Relaxed structures from a DFT study of Mg on Al's site next to a vacancy of N in AlN (P63mc)

They can include metastable forms and reference structures, such as a clean host or a free molecule. Learned potentials proposed many of the starting structures, and made any amorphous part.

A periodic cell (Al149MgN149, charge +2), relaxed in r2SCAN:
299
Lattice="15.5355 0 0 -7.7677 13.4541 0 0 0 14.9367" pbc="T T T"
Al -0.001 1.791 0
Al 6.212 1.811 0.003
Al 9.322 1.793 0
Al 12.429 1.783 0
Al -1.526 4.428 0.002
Al 10.839 4.428 0.001
Al 1.562 4.483 0.001
Al 4.659 4.485 -0.001
Al 7.751 4.477 0.003
Al 0.013 7.167 0.024
Al 3.112 7.168 0.001
Al 9.278 7.168 0.011
Al 1.616 9.869 0.002
Al 4.663 9.867 0
Al -3.123 12.598 0.011
Al 0.03 12.615 0.001
Al 3.116 12.561 0
Al -3.117 6.762 0.149
Mg -4.857 9.979 0.05
Al -1.2 10.081 0.149
N -0.003 1.796 1.898
N 3.106 1.795 1.897
N 6.216 1.795 1.901
N 9.322 1.793 1.898
N 12.427 1.796 1.897
N -1.556 4.494 1.897
N 1.55 4.486 1.899
N 4.659 4.485 1.899
N 7.767 4.482 1.901
N 10.876 4.493 1.897
N -3.103 7.175 1.917
N -0.003 7.176 1.915
N 3.104 7.177 1.899
N 6.212 7.175 1.897
N 9.32 7.17 1.912
N -1.552 9.863 1.917
N 1.543 9.863 1.897
N 4.657 9.867 1.898
N 7.775 9.86 1.898
N -6.206 12.553 1.898
N -3.104 12.56 1.912
N -0.008 12.551 1.897
N 3.104 12.556 1.897
N 6.216 12.556 1.896
N -4.638 9.852 2.019
Al 1.554 0.896 2.488
Al 4.658 0.909 2.494
Al 7.766 0.905 2.495
Al 10.875 0.896 2.492
Al 13.983 0.893 2.489
Al 0.006 3.582 2.495
Al 3.108 3.587 2.489
Al 6.21 3.589 2.493
Al 9.313 3.584 2.495
Al 12.427 3.581 2.496
Al -1.524 6.264 2.541
Al 1.566 6.271 2.498
Al 4.661 6.277 2.49
Al 7.756 6.274 2.494
Al 10.837 6.27 2.537
Al 0.027 8.95 2.541
Al -3.115 8.973 2.544
Al 3.115 8.966 2.495
Al 6.215 8.968 2.488
Al 9.319 8.965 2.522
Al -4.658 11.663 2.522
Al -1.565 11.696 2.537
Al 1.558 11.664 2.496
Al 4.663 11.661 2.489
Al 7.771 11.658 2.484
N 1.552 0.899 4.387
N 4.661 0.899 4.391
N 7.767 0.895 4.389
N 10.874 0.897 4.388
N 13.98 0.898 4.386
N -0.003 3.59 4.389
N 3.105 3.589 4.387
N 6.213 3.588 4.39
N 9.322 3.588 4.389
N 12.428 3.588 4.389
N -1.557 6.279 4.419
N 1.551 6.279 4.393
N 4.658 6.279 4.387
N 7.766 6.276 4.391
N 10.881 6.281 4.418
N -3.088 8.958 4.431
N -0.002 8.971 4.419
N 3.103 8.97 4.39
N 6.211 8.969 4.387
N 9.318 8.965 4.421
N -4.659 11.665 4.421
N -1.554 11.653 4.418
N 1.552 11.66 4.39
N 4.659 11.66 4.386
N 7.767 11.66 4.385
Al -0.002 1.792 4.977
Al 3.104 1.797 4.978
Al 6.213 1.797 4.981
Al 9.322 1.793 4.981
Al 12.428 1.789 4.98
Al -1.554 4.471 4.992
Al 1.555 4.482 4.982
Al 4.659 4.485 4.979
Al 7.764 4.483 4.981
Al 10.874 4.474 4.989
Al -3.105 7.174 5.027
Al 0.009 7.169 5.001
Al 3.11 7.175 4.982
Al 6.21 7.176 4.978
Al 9.308 7.172 4.995
Al -4.66 9.865 4.993
Al -1.552 9.865 5.027
Al 1.564 9.873 4.992
Al 4.661 9.868 4.977
Al 7.758 9.87 4.982
Al -6.223 12.563 4.982
Al -3.112 12.569 4.995
Al 0.009 12.563 4.989
Al 3.11 12.559 4.98
Al 6.213 12.557 4.975
N -0.004 1.795 6.876
N 3.104 1.796 6.876
N 6.215 1.795 6.878
N 9.322 1.793 6.878
N 12.427 1.794 6.879
N -1.556 4.48 6.885
N 1.551 4.485 6.88
N 4.658 4.485 6.877
N 7.767 4.482 6.878
N 10.874 4.478 6.882
N -3.107 7.182 6.938
N 0.003 7.173 6.892
N 3.105 7.177 6.88
N 6.21 7.176 6.876
N 9.315 7.17 6.888
N -4.653 9.862 6.918
N -1.56 9.863 6.938
N 1.556 9.87 6.885
N 4.657 9.868 6.876
N 7.76 9.87 6.878
N -6.222 12.562 6.878
N -3.106 12.565 6.888
N 0.005 12.56 6.882
N 3.106 12.558 6.879
N 6.21 12.559 6.874
Al 1.55 0.903 7.464
Al 4.658 0.91 7.467
Al 7.768 0.904 7.468
Al 10.875 0.896 7.468
Al 13.98 0.896 7.466
Al 0.003 3.582 7.47
Al 3.107 3.588 7.467
Al 6.211 3.589 7.466
Al 9.315 3.583 7.468
Al 12.427 3.58 7.473
Al -1.539 6.264 7.471
Al 1.562 6.273 7.473
Al 4.66 6.277 7.467
Al 7.755 6.273 7.467
Al 10.856 6.263 7.466
Al -3.113 8.972 7.515
Al 0.02 8.963 7.471
Al 3.113 8.969 7.47
Al 6.207 8.968 7.464
Al 9.301 8.965 7.456
Al -4.668 11.679 7.456
Al -1.55 11.683 7.466
Al 1.559 11.665 7.473
Al 4.66 11.661 7.466
Al 7.76 11.664 7.464
N 1.551 0.907 9.362
N 4.658 0.907 9.364
N 7.767 0.904 9.368
N 10.874 0.897 9.369
N 13.98 0.897 9.367
N 0.003 3.585 9.37
N 3.106 3.59 9.367
N 6.21 3.589 9.364
N 9.314 3.584 9.368
N 12.427 3.587 9.374
N -1.536 6.261 9.369
N 1.556 6.277 9.373
N 4.658 6.277 9.367
N 7.757 6.274 9.364
N 10.855 6.258 9.362
N 0.023 8.962 9.369
N 3.11 8.967 9.37
N 6.203 8.966 9.362
N 9.293 8.963 9.356
N -4.669 11.687 9.356
N -1.547 11.687 9.362
N 1.553 11.661 9.374
N 4.659 11.661 9.367
N 7.763 11.663 9.362
N -3.113 8.972 9.539
Al -3.112 7.076 9.899
Al 9.301 7.167 9.946
Al -4.76 9.923 9.909
Al -1.47 9.919 9.899
Al 7.74 9.871 9.949
Al -6.233 12.578 9.949
Al -3.11 12.578 9.946
Al -0.002 1.792 9.954
Al 3.104 1.8 9.955
Al 6.211 1.801 9.954
Al 9.321 1.793 9.954
Al 12.428 1.788 9.957
Al -1.547 4.462 9.959
Al 1.557 4.481 9.957
Al 4.659 4.485 9.955
Al 7.759 4.482 9.954
Al 10.863 4.463 9.957
Al 0.014 7.167 9.957
Al 3.111 7.173 9.957
Al 6.207 7.174 9.955
Al 1.576 9.87 9.959
Al 4.66 9.868 9.954
Al 0.012 12.577 9.957
Al 3.111 12.56 9.957
Al 6.21 12.559 9.956
Al -3.119 8.976 11.732
N -3.112 7.15 11.836
N 9.319 7.164 11.839
N -4.696 9.886 11.847
N -1.534 9.882 11.836
N 7.754 9.87 11.841
N -6.225 12.566 11.841
N -3.099 12.564 11.839
N -0.005 1.796 11.853
N 3.105 1.796 11.856
N 6.214 1.797 11.853
N 9.322 1.793 11.854
N 12.427 1.794 11.86
N -1.555 4.486 11.863
N 1.551 4.487 11.858
N 4.658 4.486 11.855
N 7.764 4.483 11.853
N 10.872 4.482 11.861
N -0.007 7.179 11.864
N 3.103 7.175 11.858
N 6.211 7.175 11.856
N 1.551 9.866 11.863
N 4.656 9.868 11.853
N 0 12.56 11.861
N 3.106 12.557 11.86
N 6.211 12.558 11.857
Al 1.55 0.903 12.443
Al 4.66 0.908 12.445
Al 7.765 0.908 12.436
Al 10.874 0.897 12.443
Al 13.982 0.895 12.444
Al 0.006 3.582 12.439
Al 3.108 3.589 12.444
Al 6.209 3.59 12.443
Al 9.309 3.583 12.436
Al 12.425 3.582 12.441
Al -1.548 6.273 12.428
Al 1.558 6.275 12.446
Al 4.659 6.276 12.444
Al 7.758 6.272 12.445
Al 10.854 6.273 12.425
Al 0.007 8.967 12.428
Al 3.114 8.966 12.439
Al 6.207 8.969 12.443
Al 9.284 8.951 12.442
Al -4.664 11.701 12.442
Al -1.56 11.68 12.425
Al 1.557 11.665 12.441
Al 4.662 11.66 12.444
Al 7.766 11.661 12.441
N 1.546 0.921 14.342
N 4.674 0.92 14.346
N 7.767 0.916 14.34
N 10.872 0.898 14.346
N 13.981 0.898 14.346
N 0.01 3.585 14.341
N 3.106 3.594 14.344
N 6.208 3.591 14.344
N 9.304 3.578 14.34
N -1.546 6.273 14.342
N 4.654 6.275 14.344
N 7.753 6.254 14.346
N 10.856 6.265 14.339
N 9.214 8.888 14.296
N 0.008 8.964 14.342
N 3.114 8.961 14.341
N 6.189 8.963 14.342
N -1.552 11.683 14.339
N 4.659 11.66 14.346
N 7.775 11.655 14.345
N -4.645 11.793 14.296
N 12.426 3.594 14.352
N 1.544 6.283 14.35
N 1.546 11.658 14.352
Al 3.107 1.802 14.932
Al 6.206 7.17 14.932
Al 7.738 9.85 14.927
Al -6.215 12.59 14.927
Al 6.219 12.554 14.933

A periodic cell (Al149MgN149, charge +1, net moment 1 μB), relaxed in r2SCAN:
299
Lattice="15.5355 0 0 -7.7677 13.4541 0 0 0 14.9367" pbc="T T T"
Al -0.004 1.795 0.002
Al 6.215 1.805 0.004
Al 9.322 1.793 0.002
Al 12.427 1.788 0.001
Al -1.545 4.458 0.006
Al 1.557 4.483 0.001
Al 4.659 4.485 0
Al 7.758 4.478 0.004
Al 10.862 4.462 0.005
Al 0.011 7.169 0.015
Al 3.11 7.173 0.001
Al 9.286 7.173 0.006
Mg -4.727 9.904 0.004
Al 1.58 9.872 0.006
Al 4.657 9.868 0.002
Al -3.123 12.588 0.006
Al 0.013 12.579 0.005
Al 3.111 12.56 0.001
Al 6.217 12.555 -0.001
Al -3.105 6.997 0.068
Al -1.398 9.953 0.068
N -0.003 1.796 1.901
N 3.106 1.795 1.899
N 6.215 1.795 1.903
N 9.321 1.793 1.9
N 12.427 1.796 1.9
N -1.555 4.49 1.901
N 1.551 4.486 1.9
N 4.659 4.485 1.9
N 7.767 4.482 1.903
N 10.875 4.49 1.901
N -3.103 7.176 1.909
N -0.002 7.176 1.908
N 3.105 7.176 1.9
N 6.212 7.175 1.899
N 9.319 7.171 1.908
N -1.553 9.862 1.909
N 1.548 9.864 1.901
N 4.657 9.867 1.901
N 7.77 9.863 1.901
N -6.211 12.556 1.901
N -3.104 12.56 1.908
N -0.005 12.554 1.901
N 3.104 12.557 1.9
N 6.214 12.557 1.899
N -4.644 9.856 2.015
Al 1.553 0.895 2.488
Al 4.659 0.903 2.493
Al 7.766 0.901 2.494
Al 10.874 0.896 2.492
Al 13.982 0.895 2.49
Al 0.003 3.584 2.494
Al 3.107 3.587 2.49
Al 6.211 3.589 2.493
Al 9.316 3.586 2.494
Al 12.427 3.584 2.495
Al -1.538 6.27 2.518
Al 1.561 6.274 2.496
Al 4.661 6.278 2.49
Al 7.761 6.276 2.493
Al 10.854 6.275 2.513
Al -3.115 8.973 2.531
Al 0.015 8.959 2.518
Al 3.111 8.968 2.494
Al 6.215 8.97 2.488
Al 9.324 8.97 2.508
Al -4.66 11.657 2.508
Al -1.562 11.679 2.513
Al 1.555 11.662 2.495
Al 4.662 11.661 2.49
Al 7.771 11.658 2.486
N 1.552 0.9 4.389
N 4.661 0.899 4.392
N 7.767 0.896 4.391
N 10.874 0.897 4.39
N 13.98 0.898 4.389
N -0.002 3.589 4.391
N 3.105 3.589 4.389
N 6.213 3.588 4.391
N 9.321 3.588 4.391
N 12.428 3.588 4.391
N -1.555 6.278 4.406
N 1.552 6.279 4.393
N 4.658 6.279 4.389
N 7.765 6.276 4.392
N 10.879 6.281 4.405
N -3.09 8.959 4.424
N -0.001 8.97 4.406
N 3.104 8.969 4.391
N 6.21 8.969 4.389
N 9.314 8.964 4.413
N -4.66 11.669 4.413
N -1.554 11.655 4.405
N 1.553 11.66 4.391
N 4.658 11.661 4.389
N 7.767 11.66 4.389
Al -0.002 1.793 4.978
Al 3.105 1.795 4.978
Al 6.213 1.796 4.98
Al 9.321 1.793 4.981
Al 12.428 1.791 4.98
Al -1.554 4.477 4.986
Al 1.554 4.483 4.981
Al 4.659 4.485 4.979
Al 7.765 4.483 4.98
Al 10.874 4.479 4.984
Al -3.106 7.173 5.009
Al 0.005 7.172 4.991
Al 3.108 7.175 4.981
Al 6.211 7.176 4.978
Al 9.313 7.174 4.988
Al -4.662 9.866 4.976
Al -1.551 9.865 5.009
Al 1.56 9.87 4.986
Al 4.66 9.867 4.978
Al 7.761 9.868 4.98
Al -6.219 12.561 4.98
Al -3.11 12.564 4.988
Al 0.004 12.56 4.984
Al 3.109 12.558 4.98
Al 6.213 12.557 4.976
N -0.003 1.795 6.877
N 3.105 1.796 6.877
N 6.215 1.795 6.879
N 9.321 1.793 6.879
N 12.427 1.794 6.88
N -1.555 4.482 6.883
N 1.552 4.485 6.88
N 4.659 4.485 6.879
N 7.766 4.483 6.879
N 10.874 4.481 6.881
N -3.107 7.177 6.914
N 0.001 7.174 6.887
N 3.106 7.176 6.88
N 6.211 7.175 6.877
N 9.317 7.171 6.886
N -4.657 9.864 6.896
N -1.555 9.865 6.914
N 1.555 9.868 6.883
N 4.658 9.868 6.877
N 7.761 9.869 6.88
N -6.22 12.561 6.88
N -3.106 12.562 6.886
N 0.003 12.559 6.881
N 3.106 12.558 6.88
N 6.21 12.559 6.876
Al 1.551 0.901 7.465
Al 4.659 0.905 7.467
Al 7.767 0.901 7.468
Al 10.874 0.897 7.469
Al 13.98 0.896 7.467
Al 0.001 3.584 7.469
Al 3.107 3.588 7.468
Al 6.212 3.589 7.467
Al 9.317 3.585 7.468
Al 12.427 3.583 7.471
Al -1.546 6.269 7.47
Al 1.559 6.275 7.471
Al 4.66 6.278 7.468
Al 7.759 6.275 7.467
Al 10.863 6.269 7.466
Al -3.113 8.972 7.491
Al 0.011 8.966 7.47
Al 3.11 8.969 7.469
Al 6.209 8.969 7.465
Al 9.31 8.968 7.458
Al -4.666 11.67 7.458
Al -1.551 11.674 7.466
Al 1.556 11.663 7.471
Al 4.66 11.661 7.467
Al 7.762 11.663 7.464
N 1.551 0.904 9.364
N 4.659 0.904 9.365
N 7.767 0.9 9.369
N 10.873 0.897 9.369
N 13.98 0.898 9.368
N 0.001 3.587 9.369
N 3.106 3.589 9.368
N 6.211 3.589 9.366
N 9.317 3.586 9.369
N 12.427 3.587 9.372
N -1.545 6.27 9.37
N 1.555 6.277 9.371
N 4.658 6.278 9.368
N 7.76 6.276 9.365
N 10.864 6.267 9.365
N 0.012 8.965 9.37
N 3.107 8.968 9.369
N 6.207 8.967 9.364
N 9.307 8.967 9.361
N -4.666 11.673 9.361
N -1.55 11.674 9.365
N 1.553 11.661 9.372
N 4.658 11.661 9.368
N 7.763 11.663 9.362
N -3.112 8.971 9.452
Al -3.111 7.125 9.913
Al 9.308 7.17 9.948
Al -4.713 9.896 9.926
Al -1.512 9.894 9.913
Al -6.227 12.569 9.95
Al -3.109 12.57 9.948
Al -0.002 1.793 9.956
Al 3.104 1.797 9.957
Al 6.212 1.798 9.956
Al 9.32 1.794 9.957
Al 12.427 1.79 9.958
Al -1.551 4.471 9.958
Al 1.555 4.482 9.958
Al 4.659 4.485 9.957
Al 7.762 4.483 9.956
Al 10.868 4.472 9.958
Al 0.008 7.17 9.956
Al 3.11 7.175 9.958
Al 6.21 7.175 9.957
Al 1.566 9.87 9.958
Al 4.66 9.868 9.956
Al 7.751 9.871 9.95
Al 0.007 12.568 9.958
Al 3.109 12.559 9.958
Al 6.211 12.558 9.957
N -3.109 7.153 11.846
N 9.319 7.166 11.841
N -1.535 9.878 11.846
N 7.755 9.871 11.842
N -6.225 12.565 11.842
N -3.1 12.563 11.841
N -0.005 1.796 11.855
N 3.105 1.794 11.857
N 6.215 1.796 11.855
N 9.321 1.793 11.857
N 12.426 1.795 11.859
N -1.556 4.485 11.861
N 1.551 4.486 11.859
N 4.659 4.485 11.857
N 7.765 4.482 11.855
N 10.873 4.484 11.861
N -0.003 7.177 11.86
N 3.104 7.176 11.859
N 6.212 7.176 11.857
N -4.687 9.881 11.863
N 1.552 9.867 11.861
N 4.656 9.868 11.855
N -0.001 12.558 11.861
N 3.105 12.558 11.859
N 6.21 12.559 11.857
Al -3.112 8.972 12.014
Al 1.549 0.9 12.448
Al 4.661 0.905 12.447
Al 7.766 0.904 12.444
Al 10.874 0.897 12.446
Al 13.981 0.896 12.447
Al 0.002 3.584 12.445
Al 3.107 3.588 12.447
Al 6.211 3.589 12.446
Al 9.314 3.585 12.444
Al 12.426 3.583 12.446
Al -1.543 6.269 12.437
Al 1.559 6.275 12.447
Al 4.66 6.278 12.447
Al 7.76 6.274 12.447
Al 10.854 6.272 12.437
Al 0.013 8.964 12.437
Al 3.111 8.969 12.445
Al 6.208 8.971 12.448
Al -1.559 11.68 12.437
Al 1.556 11.664 12.446
Al 4.661 11.661 12.447
Al 7.765 11.661 12.445
Al 9.282 8.952 12.452
Al -4.666 11.702 12.452
N 1.543 0.917 14.346
N 4.673 0.918 14.346
N 7.766 0.901 14.346
N 10.872 0.898 14.347
N 13.979 0.899 14.347
N 0 3.592 14.346
N 3.105 3.592 14.346
N 6.212 3.589 14.346
N 9.316 3.586 14.346
N -1.548 6.279 14.343
N 1.548 6.281 14.349
N 4.655 6.277 14.346
N 7.755 6.256 14.346
N 10.87 6.282 14.343
N 9.222 8.898 14.303
N 0.002 8.964 14.343
N 3.103 8.966 14.346
N 6.191 8.967 14.346
N -1.56 11.662 14.343
N 4.657 11.661 14.347
N 7.77 11.658 14.346
N -4.649 11.781 14.303
N 12.426 3.592 14.35
N 1.548 11.659 14.35
Al 3.106 1.798 14.934
Al 6.21 7.174 14.934
Al 7.754 9.854 14.931
Al -6.211 12.574 14.931

A periodic cell (Al149MgN149), relaxed in r2SCAN:
299
Lattice="15.5355 0 0 -7.7677 13.4541 0 0 0 14.9367" pbc="T T T"
Al -0.006 1.798 0.003
Al 6.216 1.8 0.004
Al 9.321 1.794 0.002
Al 12.426 1.793 0.002
Al -1.554 4.479 0.004
Al 1.554 4.483 0.001
Al 4.66 4.484 0.001
Al 7.762 4.479 0.004
Al 10.873 4.486 0.003
Al -3.093 7.152 -0.001
Al 0.008 7.17 0.004
Al 3.108 7.175 0.001
Al 9.295 7.175 0.001
Al -1.527 9.865 -0.001
Al 1.558 9.869 0.004
Al 4.653 9.868 0.003
Al -3.121 12.579 0.001
Al -0.002 12.557 0.003
Al 3.106 12.559 0.001
Al 6.216 12.556 0
N -0.004 1.797 1.903
N 3.106 1.795 1.901
N 6.215 1.796 1.904
N 9.32 1.794 1.901
N 12.426 1.796 1.901
N -1.556 4.489 1.901
N 1.551 4.486 1.901
N 4.659 4.485 1.901
N 7.766 4.482 1.904
N 10.875 4.489 1.901
N -3.104 7.185 1.888
N 0 7.175 1.901
N 3.105 7.176 1.901
N 6.212 7.175 1.901
N 9.317 7.171 1.905
N -1.561 9.858 1.888
N 1.548 9.865 1.901
N 4.655 9.867 1.903
N 7.764 9.865 1.903
N -6.216 12.56 1.903
N -3.106 12.562 1.904
N -0.005 12.554 1.901
N 3.103 12.558 1.901
N 6.212 12.558 1.902
N -4.65 9.86 2.013
Al 1.552 0.895 2.489
Al 4.659 0.898 2.492
Al 7.765 0.897 2.491
Al 10.873 0.897 2.491
Al 13.98 0.897 2.49
Al -0.001 3.588 2.492
Al 3.106 3.587 2.49
Al 6.212 3.588 2.493
Al 9.319 3.589 2.491
Al 12.426 3.589 2.492
Al -1.551 6.279 2.494
Al 1.555 6.277 2.493
Al 4.66 6.279 2.49
Al 7.765 6.278 2.492
Al 10.867 6.284 2.49
Al -3.117 8.974 2.517
Al 0 8.966 2.494
Al 3.106 8.969 2.492
Al 6.214 8.971 2.489
Al 9.326 8.972 2.498
Al -4.662 11.654 2.498
Al -1.563 11.663 2.49
Al 1.551 11.661 2.492
Al 4.66 11.661 2.49
Al 7.77 11.658 2.487
N 1.551 0.9 4.391
N 4.661 0.899 4.393
N 7.767 0.896 4.391
N 10.873 0.897 4.391
N 13.979 0.898 4.39
N -0.002 3.59 4.391
N 3.105 3.589 4.39
N 6.213 3.588 4.392
N 9.321 3.588 4.391
N 12.427 3.589 4.391
N -1.555 6.278 4.391
N 1.551 6.279 4.392
N 4.658 6.279 4.39
N 7.765 6.276 4.393
N 10.878 6.281 4.391
N -3.092 8.96 4.415
N -0.001 8.97 4.391
N 3.104 8.969 4.391
N 6.209 8.969 4.391
N 9.309 8.963 4.407
N -4.662 11.673 4.407
N -1.555 11.655 4.391
N 1.552 11.66 4.391
N 4.658 11.661 4.39
N 7.766 11.661 4.392
Al -0.002 1.794 4.979
Al 3.105 1.794 4.979
Al 6.213 1.795 4.98
Al 9.32 1.794 4.98
Al 12.427 1.794 4.98
Al -1.555 4.484 4.981
Al 1.553 4.484 4.98
Al 4.659 4.485 4.98
Al 7.766 4.484 4.98
Al 10.874 4.486 4.98
Al -3.106 7.173 4.993
Al -0.001 7.176 4.982
Al 3.106 7.176 4.98
Al 6.212 7.176 4.979
Al 9.318 7.175 4.984
Al -4.663 9.867 4.963
Al -1.552 9.866 4.993
Al 1.553 9.867 4.981
Al 4.659 9.867 4.979
Al 7.764 9.866 4.982
Al -6.217 12.56 4.982
Al -3.109 12.559 4.984
Al -0.002 12.557 4.98
Al 3.106 12.558 4.98
Al 6.213 12.557 4.978
N -0.003 1.795 6.879
N 3.106 1.795 6.879
N 6.214 1.794 6.88
N 9.32 1.794 6.88
N 12.426 1.795 6.88
N -1.555 4.485 6.882
N 1.552 4.485 6.88
N 4.659 4.485 6.88
N 7.767 4.484 6.88
N 10.874 4.484 6.88
N -3.107 7.173 6.892
N -0.001 7.176 6.883
N 3.106 7.176 6.88
N 6.212 7.175 6.879
N 9.321 7.173 6.885
N -4.661 9.866 6.877
N -1.552 9.867 6.892
N 1.552 9.866 6.882
N 4.658 9.867 6.879
N 7.764 9.867 6.883
N -6.217 12.559 6.883
N -3.106 12.558 6.885
N -0.001 12.557 6.88
N 3.105 12.558 6.88
N 6.211 12.559 6.878
Al 1.552 0.898 7.468
Al 4.659 0.899 7.468
Al 7.767 0.898 7.469
Al 10.874 0.897 7.469
Al 13.98 0.897 7.468
Al -0.001 3.587 7.469
Al 3.106 3.587 7.469
Al 6.213 3.588 7.468
Al 9.32 3.588 7.469
Al 12.427 3.587 7.469
Al -1.553 6.277 7.473
Al 1.554 6.278 7.469
Al 4.66 6.278 7.469
Al 7.765 6.278 7.468
Al 10.872 6.276 7.471
Al -3.112 8.972 7.47
Al 0.001 8.969 7.473
Al 3.107 8.969 7.469
Al 6.212 8.969 7.468
Al 9.321 8.971 7.466
Al -4.663 11.658 7.466
Al -1.553 11.663 7.471
Al 1.553 11.661 7.469
Al 4.66 11.661 7.468
Al 7.764 11.662 7.467
N 1.552 0.9 9.366
N 4.659 0.9 9.366
N 7.767 0.897 9.369
N 10.873 0.897 9.37
N 13.98 0.897 9.368
N -0.001 3.588 9.369
N 3.106 3.588 9.369
N 6.213 3.588 9.368
N 9.32 3.588 9.369
N 12.427 3.588 9.37
N -1.553 6.278 9.374
N 1.554 6.278 9.37
N 4.66 6.278 9.369
N 7.764 6.277 9.366
N 10.875 6.276 9.371
N -3.11 8.97 9.382
N 0.001 8.968 9.374
N 3.106 8.969 9.369
N 6.211 8.968 9.366
N 9.323 8.971 9.371
N -4.662 11.657 9.371
N -1.552 11.66 9.371
N 1.552 11.661 9.37
N 4.659 11.661 9.368
N 7.764 11.662 9.364
Al -3.109 7.171 9.949
Al -1.551 9.869 9.949
Al -0.001 1.793 9.958
Al 3.105 1.794 9.959
Al 6.212 1.795 9.957
Al 9.32 1.794 9.959
Al 12.428 1.793 9.959
Al -1.554 4.481 9.958
Al 1.554 4.483 9.958
Al 4.66 4.484 9.958
Al 7.765 4.485 9.958
Al 10.873 4.482 9.96
Al 0.003 7.173 9.958
Al 3.108 7.175 9.958
Al 6.213 7.176 9.959
Al 9.317 7.174 9.953
Al -4.667 9.869 9.968
Al 1.556 9.868 9.958
Al 4.661 9.867 9.958
Al 7.763 9.869 9.953
Al -6.219 12.559 9.953
Al -3.108 12.561 9.953
Al 0 12.559 9.96
Al 3.107 12.558 9.959
Al 6.213 12.557 9.959
N 9.319 7.166 11.844
N 7.759 9.871 11.845
N -6.223 12.561 11.845
N -3.1 12.563 11.844
N -0.004 1.795 11.857
N 3.106 1.793 11.859
N 6.215 1.795 11.856
N 9.32 1.794 11.859
N 12.426 1.795 11.859
N -1.555 4.484 11.859
N 1.552 4.484 11.858
N 4.66 4.485 11.858
N 7.766 4.482 11.856
N 10.875 4.485 11.861
N -3.104 7.17 11.865
N 0.002 7.174 11.858
N 3.107 7.176 11.858
N 6.213 7.176 11.859
N -4.657 9.864 11.895
N -1.548 9.866 11.865
N 1.553 9.867 11.859
N 4.657 9.868 11.857
N -0.001 12.556 11.861
N 3.105 12.558 11.859
N 6.211 12.558 11.858
Al 4.661 0.9 12.45
Al 7.766 0.899 12.448
Al 10.874 0.897 12.448
Al 13.981 0.896 12.449
Al 0 3.585 12.448
Al 3.107 3.586 12.449
Al 6.213 3.588 12.448
Al 9.318 3.588 12.448
Al 12.427 3.586 12.448
Al -1.545 6.271 12.443
Al 1.558 6.276 12.448
Al 4.661 6.278 12.449
Al 7.765 6.276 12.45
Al 10.863 6.278 12.444
Al -3.095 8.962 12.391
Al 0.01 8.964 12.443
Al 3.109 8.969 12.448
Al -1.56 11.67 12.443
Al 1.553 11.661 12.448
Al 4.66 11.661 12.449
Al 7.768 11.66 12.448
Al 1.55 0.897 12.45
Al 6.212 8.972 12.45
Al 9.295 8.955 12.459
Al -4.662 11.689 12.459
N 1.541 0.917 14.348
N 4.673 0.919 14.348
N 7.766 0.895 14.349
N 10.872 0.898 14.348
N 13.977 0.899 14.349
N -0.004 3.594 14.348
N 3.106 3.591 14.348
N 6.213 3.588 14.348
N 9.322 3.589 14.349
N 12.426 3.591 14.349
N -1.547 6.28 14.343
N 1.554 6.278 14.348
N 4.657 6.277 14.348
N 7.755 6.256 14.348
N 10.878 6.294 14.345
N 9.221 8.902 14.31
N 0.002 8.962 14.343
N 3.099 8.969 14.348
N 6.19 8.969 14.348
N -1.566 11.649 14.345
N 1.549 11.659 14.349
N 4.656 11.662 14.349
N 7.766 11.661 14.348
N -4.653 11.78 14.31
Al 3.105 1.795 14.935
Al 6.212 7.176 14.935
Mg -4.666 9.869 14.916
Al 7.76 9.855 14.933
Al -6.209 12.568 14.933
